Relaxed structures: amorphous Al70Hf30 oxynitride with 40% N

A learned potential made each cell by melting and quenching, and DFT then relaxed it at 0 K.

A cell of the glass, with its volume free (Al30Hf13N24O35), relaxed in r2SCAN+rVV10:
102
Lattice="10.5679 0 0 0 10.5679 0 0 0 10.5679" pbc="T T T"
Hf 3.171 7.888 0.032
N 8.715 9.249 0.035
N 5.521 2.207 0.073
O 2.907 1.769 0.31
O 0.922 5.496 0.314
N 0.43 0.618 0.61
Al 7.612 10.556 0.73
Al 7.008 3.008 0.814
Al 9.771 4.861 0.753
Hf 4.705 0.241 0.873
O 0.008 3.246 0.897
O 8.171 1.688 0.999
Al 8.958 7.773 1.224
N 4.485 8.751 1.315
N 3.304 4.088 1.427
N 7.216 7.033 1.578
Al 1.965 5.353 1.739
Hf 10.108 1.645 2.007
Al 2.698 2.345 1.984
O 6.46 4.299 2.011
N 2.485 7.103 1.965
N 6.484 10.19 2.124
Al 6.105 8.378 2.153
Al 4.762 4.591 2.367
O 9.082 5.033 2.504
O 4.096 1.41 2.618
Al 7.435 5.687 2.81
N 10.061 8.072 2.782
Al 3.693 8.169 2.829
O 8.941 0.359 3.128
N 1.4 1.75 3.202
N 1.22 5.199 3.502
O 5.217 7.706 3.56
Al 7.136 0.282 3.688
O 6.785 2.094 3.739
Hf 1.199 7.339 3.698
Al 10.062 4.791 4.006
N 4.463 5.174 3.964
N 2.604 9.031 4.032
Al 2.015 0.205 4.214
O 9.646 3.04 4.201
Hf 9.527 9.37 4.266
Hf 4.761 1.833 4.49
O 7.121 6.075 4.488
O 7.599 9.257 4.657
Al 0.527 2.133 4.915
Al 8.009 2.649 4.876
O 5.711 0.201 4.958
Hf 2.772 4.761 4.989
Al 5.403 6.534 4.993
N 0.406 0.218 5.207
O 3.093 0.972 5.388
O 9.547 5.592 5.482
O 0.065 8.109 5.613
O 8.459 1.204 5.683
N 2.723 6.658 5.668
Al 3.345 8.458 5.659
N 4.194 3.247 5.852
O 7.211 3.782 5.894
Al 6.33 9.44 5.928
O 5.068 8.242 5.97
N 1.411 3.257 6.079
Al 7.682 5.644 6.251
Al 5.611 4.004 6.681
N 5.735 5.805 6.779
Al 9.957 6.785 6.823
O 8.201 7.437 6.83
Al 2.978 2.298 6.887
Hf 0.563 9.73 6.955
N 2.467 8.882 7.234
Al 8.279 0.777 7.302
Al 2.363 6.965 7.483
N 6.884 10.147 7.527
Al 1.046 4.112 7.715
O 4.059 0.991 7.843
O 8.405 5.121 7.837
N 0.842 5.972 7.887
O 9.451 10.349 8.08
O 5.428 3.257 8.268
O 10.13 8.094 8.299
O 7.825 2.097 8.376
Al 2.967 10.277 8.351
N 1.288 0.451 8.508
Al 5.345 6.33 8.482
Hf 8.004 8.616 8.503
N 2.524 3.302 8.605
Hf 5.912 1.286 8.674
O 10.331 3.276 8.696
Al 8.599 3.678 8.722
O 3.623 6.827 8.824
O 6.616 7.341 9.221
Al 0.234 6.666 9.573
Hf 1.149 2.106 9.797
Hf 4.145 3.59 9.941
Hf 0.032 9.765 9.898
O 3.506 9.785 9.92
O 5.474 5.291 10.021
O 6.254 10.43 10.101
O 1.208 8.135 10.202
O 8.052 4.162 10.431
Al 7.274 6.091 10.418
N 9.189 6.452 10.47

A cell of the glass, with its volume free (Al28Hf12N22O33), relaxed in r2SCAN+rVV10:
95
Lattice="10.3864 0 0 0 10.3864 0 0 0 10.3864" pbc="T T T"
Hf 0.309 6.13 0.073
O 4.888 8.703 0.107
Al 3.139 8.617 0.223
O 7.344 9.674 0.57
N 9.93 2.089 0.656
N 6.932 7.155 0.783
N 8.699 4.978 0.946
O 3.669 5.257 0.897
O 0.393 9.61 1.028
O 0.995 4.347 1.054
Al 5.112 4.322 1.093
O 2.381 1.19 1.531
Al 0.52 0.935 1.66
Al 9.186 3.395 1.811
Al 6.417 8.698 1.848
O 4.974 2.707 1.923
Al 7.503 5.906 2.036
O 0.611 6.776 2.016
O 2.818 8.766 1.959
Al 1.061 8.477 2.276
N 6.003 4.963 2.687
O 7.81 2.681 2.811
O 5.482 10.242 2.807
Hf 1.313 5.021 2.925
O 5.205 7.753 2.949
Hf 3.952 1.332 2.993
Al 6.174 3.174 3.233
O 7.759 8.947 3.166
O 0.024 1.079 3.337
N 10.084 3.866 3.378
Al 3.762 8.711 3.465
O 8.199 6.335 3.848
O 3.14 4.715 3.909
Hf 4.686 6.064 3.949
O 2.373 2.129 4.047
N 0.863 9.033 3.969
Al 6.742 10.076 4.113
O 3.122 7.352 4.397
O 3.411 10.201 4.356
Hf 9.047 2.116 4.495
Al 9.36 5.112 4.515
N 5.088 2.497 4.648
O 0.499 6.004 4.586
Al 8.135 7.973 4.635
Hf 1.398 0.421 4.846
N 7.434 1.027 5.074
O 6.56 8.631 5.301
Hf 3.307 3.285 5.389
Hf 0.962 7.789 5.512
O 8.626 3.891 5.624
O 10.14 1.099 5.907
O 4.996 5.869 5.964
Al 6.097 1.659 6.156
N 9.213 8.259 6.178
O 1.466 3.793 6.458
O 2.732 1.608 6.683
N 1.381 9.481 6.749
O 2.161 6.595 6.805
O 4.263 8.511 6.903
Al 6.017 8.974 6.931
Al 9.845 10.011 6.865
O 9.887 5.774 7.039
Al 3.841 6.86 7.005
N 5.513 0.296 7.306
Al 8.8 4.335 7.324
Al 1.143 5.29 7.298
O 6.38 2.952 7.392
O 3.875 3.784 7.399
Hf 3.286 10.235 7.497
Al 8.705 7.108 7.688
Hf 5.678 4.869 7.759
Al 2.323 3.062 7.886
N 7.587 5.593 8.047
N 6.829 8.348 8.518
N 9.617 0.059 8.633
N 4.455 6.325 8.698
N 9.265 3.434 8.853
N 1.533 4.809 9.014
Al 5.9 2.51 9.128
O 1.812 2.229 9.33
Al 9.022 1.612 9.448
N 9.544 7.53 9.365
Hf 0.601 9.157 9.37
N 2.576 9.926 9.428
O 7.273 1.486 9.509
Hf 6.034 10.286 9.465
N 4.602 1.372 9.68
Al 7.891 4.588 9.732
Al 5.718 7.276 9.699
Al 2.992 5.801 9.756
N 6.051 4.158 9.865
Al 0.551 3.346 9.97
N 1.938 7.343 10.075
Al 8.012 8.273 10.069
Al 2.924 1.178 10.21

A cell of the glass, with its volume free (Al28Hf12N22O33), relaxed in r2SCAN+rVV10:
95
Lattice="10.4757 0 0 0 10.4757 0 0 0 10.4757" pbc="T T T"
Hf 0.376 9.515 0.053
Al 7.921 0.081 0.224
N 6.243 6.506 0.182
O 3.724 7.006 0.354
Hf 0.246 4.247 0.745
O 1.861 3.083 0.796
N 7.201 8.987 0.811
O 9.553 0.207 0.974
Hf 3.04 1.077 1.136
Al 3.458 3.795 1.14
O 7.321 1.43 1.212
Hf 5.24 8.207 1.193
O 9.3 3.138 1.4
O 1.35 8.514 1.398
O 8.45 6.252 1.452
Hf 2.175 6.745 1.718
Al 6.757 5.882 1.846
N 4.429 10.045 1.842
N 4.252 2.476 2.059
Hf 5.763 1.033 2.407
O 3.163 4.901 2.534
N 0.543 5.439 2.463
Hf 9.002 1.648 2.633
Al 7.627 8.755 2.629
O 6.171 4.549 2.707
Al 9.488 6.37 2.865
N 6.2 7.46 2.887
O 2.354 0.439 3.229
O 9.24 8.112 3.166
O 0.502 2.472 3.412
N 3.307 7.776 3.411
Al 3.555 9.638 3.473
N 7.278 10.324 3.569
O 9.931 0.175 3.682
Hf 4.713 3.847 3.808
Hf 1.397 4.136 4.062
Al 0.97 0.89 4.204
N 5.415 1.887 4.21
Al 4.971 7.163 4.245
O 8.408 2.786 4.367
O 8.691 5.807 4.376
Al 9.817 9.105 4.551
Al 2.135 7.733 4.883
O 4.323 5.674 5.009
O 1.335 6.182 4.95
Al 6.911 2.274 5.125
N 2.924 3.056 5.124
N 4.579 9.787 5.06
N 1.067 9.148 5.18
Al 8.787 4.288 5.345
Hf 6.674 9.73 5.424
O 6.218 3.878 5.474
O 6.258 7.387 5.715
Al 7.977 6.733 5.762
Hf 4.27 1.51 5.887
N 0.117 4.062 5.858
N 8.584 8.567 5.916
O 0.519 1.131 5.951
O 3.164 7.693 6.404
N 6.807 1.021 6.457
Al 0.762 5.671 6.529
Al 3.769 6.061 6.663
Al 3.964 9.246 6.735
Al 1.243 10.145 6.702
Al 0.188 2.534 6.923
N 7.975 5.151 6.856
Al 2.768 3.504 6.985
N 2.946 0.208 7.178
Al 6.047 4.297 7.196
O 2.347 5.189 7.236
N 4.449 2.993 7.42
O 0.031 6.847 7.581
Al 6.066 7.415 7.609
O 5.385 8.986 7.667
O 9.145 2.543 7.78
N 5.094 5.898 7.914
Al 7.606 1.595 8.007
O 1.635 2.546 7.986
Hf 9.084 8.798 7.959
O 0.349 9.759 8.192
Al 8.418 4.145 8.374
O 7.545 7.568 8.508
Al 2.696 1.172 8.75
N 6.811 3.211 8.667
O 8.108 0.11 8.921
Al 5.026 2.849 9.202
Al 0.007 6.449 9.303
O 9.624 4.865 9.457
Al 4.794 5.907 9.782
N 4.097 1.469 9.89
N 9.619 7.96 9.88
O 1.732 0.436 10.093
O 4.325 4.271 10.167
O 1.289 5.958 10.405
Al 7.859 7.413 10.382

A cell of the glass, with its volume free (Al28Hf12N22O33), relaxed in r2SCAN+rVV10:
95
Lattice="10.5034 0 0 0 10.5034 0 0 0 10.5034" pbc="T T T"
N 6.113 0.634 0.335
Hf 1.754 2.767 0.317
Hf 4.122 0.092 0.399
Al 2.524 7.677 0.462
Al 0.709 9.99 0.615
O 7.446 7.128 0.728
O 10.233 8.484 0.728
Al 9.504 4.295 0.832
Hf 4.624 5.236 0.754
Al 6.697 2.272 0.938
O 2.344 9.424 0.88
O 0.37 1.015 1.292
O 0.617 3.895 1.316
O 3.262 1.669 1.389
N 8.377 2.929 1.44
Hf 6.892 9.088 1.419
O 9.305 5.842 1.811
O 1.728 6.88 1.838
Al 10.42 7.171 1.939
O 4.94 9.352 1.992
Al 9.337 1.407 2.069
N 8.133 10.476 2.239
O 5.662 6.006 2.312
O 3.823 4.287 2.381
Al 7.512 6.23 2.367
O 6.216 2.263 2.762
Hf 4.238 2.424 3.097
O 7.425 7.863 3.085
Al 7.898 3.232 3.26
O 0.235 7.853 3.544
Al 2.012 7.29 3.56
N 7.502 4.9 3.747
Al 4.417 9.533 3.657
O 3.628 0.637 3.874
N 9.15 1.948 3.92
Hf 7.576 0.443 4.12
Hf 4.753 5.425 4.065
O 2.867 8.758 4.086
N 2.709 5.986 4.699
N 5.899 9.738 4.716
N 4.339 3.488 4.82
Al 6.936 8.15 4.757
Al 10.074 8.757 4.931
O 5.391 7.135 4.965
O 0.35 10.332 4.996
O 8.433 9.364 5.061
Hf 2.336 0.078 5.371
Al 10.31 1.576 5.351
O 6.81 2.062 5.426
Al 7.718 5.276 5.47
N 1.609 2.063 5.638
O 7.777 7.016 5.864
O 6.003 5.035 6.04
Hf 2.704 3.655 6.144
O 0.02 7.489 6.104
Al 5.643 3.283 6.191
Hf 2.056 6.82 6.449
Al 5.541 9.873 6.51
O 3.948 0.214 6.602
O 9.006 5.022 6.697
Al 5.478 6.63 6.823
O 2.052 8.995 6.785
Al 7.632 1.724 7.02
N 9.474 1.751 7.029
Al 9.151 6.834 6.992
O 5.648 8.361 7.316
N 4.273 3.038 7.446
N 1.502 4.975 7.406
O 6.994 3.257 7.578
N 3.748 6.644 7.634
N 6.306 0.587 7.711
Al 4.528 1.244 7.857
Hf 10.304 3.789 7.994
Al 2.218 9.029 8.512
Al 10.116 0.957 8.647
N 8.986 7.665 8.551
N 6.291 6.251 8.662
Al 2.636 5.79 8.913
Al 4.863 7.776 8.943
Hf 7.192 4.496 9.054
O 3.83 9.411 9.148
N 0.705 2.341 9.151
O 0.683 9.914 9.21
Al 6.992 0.043 9.324
Al 4.27 3.255 9.286
N 1.594 7.41 9.319
O 8.675 0.418 9.443
O 3.767 1.518 9.432
N 9.169 4.551 9.529
Al 7.498 7.38 9.482
Al 10.4 8.101 9.453
O 6.521 8.86 9.768
N 3.012 4.332 10.024
N 5.811 3.635 10.39
N 4.098 7.002 10.477

A cell of the glass, with its volume free (Al28Hf12N22O33), relaxed in r2SCAN+rVV10:
95
Lattice="10.3252 0 0 0 10.3252 0 0 0 10.3252" pbc="T T T"
O 5.542 5.42 0.216
O 8.713 9.36 0.186
Al 0.984 6.611 0.436
O 4.607 1.716 0.732
Al 9.188 0.668 0.851
O 2.611 5.946 0.933
Al 8.741 7.737 0.987
N 7.574 1.548 1.199
O 2.798 3.376 1.362
N 5.219 8.403 1.364
O 2.262 8.663 1.588
Hf 5.834 0.268 1.68
Al 6.376 5.656 1.745
Al 1.717 0.113 1.759
N 10.253 6.97 1.948
N 0.032 0.477 2.203
N 7.534 7.072 2.2
Hf 3.701 7.168 2.325
Hf 1.577 4.644 2.355
Al 3.773 2.371 2.531
N 7.375 4.35 2.626
Al 7.489 2.536 2.697
O 3.051 0.691 2.874
N 5.557 2.308 3.135
N 5.144 5.926 3.11
Al 6.148 8.036 3.06
O 6.874 9.729 3.197
Hf 8.679 5.812 3.352
O 10.21 4.267 3.466
N 2.19 6.207 3.609
Al 0.83 7.515 3.555
O 2.899 3.599 3.723
O 4.315 8.513 3.776
Al 9.857 0.663 3.9
O 8.675 2.079 4.006
Hf 5.713 4.1 4.13
Al 3.096 9.684 4.17
O 1.431 9.042 4.277
O 9.88 6.865 4.73
Al 2.719 4.939 4.899
O 6.736 7.882 4.88
Al 7.384 9.534 4.874
O 0.865 1.544 4.983
O 7.346 5.211 5.114
N 9.1 9.931 5.176
Hf 10.149 3.213 5.264
O 4.365 5.067 5.556
O 3.41 0.057 5.751
O 6.352 0.154 5.952
N 1.203 4.671 5.953
Hf 5.639 6.575 5.95
O 5.873 2.864 6.091
Al 2.2 1.238 6.18
Al 0.191 6.172 6.25
Al 7.178 1.687 6.407
O 8.44 3.097 6.432
O 2.981 2.776 6.498
O 4.149 7.784 6.516
Hf 0.043 9.303 6.561
O 1.156 7.592 6.691
Al 7.839 4.77 6.822
Al 4.572 2.722 7.294
Hf 4.929 9.563 7.253
O 1.222 0.398 7.458
N 9.227 5.835 7.474
O 0.301 2.829 7.624
Al 1.868 3.842 7.59
N 6.547 5.855 7.606
Hf 2.71 7.244 7.92
O 9.03 8.764 7.876
O 4.435 1.057 8.088
N 7.724 1.192 8.113
Al 7.945 7.225 8.108
N 6.504 8.478 8.21
N 2.786 5.337 8.32
Al 9.023 2.494 8.386
N 5.162 3.443 8.879
Al 7.734 9.775 8.889
Al 1.122 1.474 9.033
N 3.824 8.673 8.986
N 2.463 2.757 9.073
N 7.979 3.852 9.148
Al 6.348 4.815 9.081
Al 9.251 5.205 9.3
O 1.344 7.756 9.487
Al 3.545 1.376 9.674
O 9.846 1.552 9.735
Hf 6.543 1.995 9.71
O 8.422 6.728 9.831
Hf 3.509 4.313 9.928
Al 5.455 8.612 9.876
N 6.197 10.3 10
Al 2.455 8.982 10.142
N 2.092 0.405 10.267
O 0.335 5.03 10.316
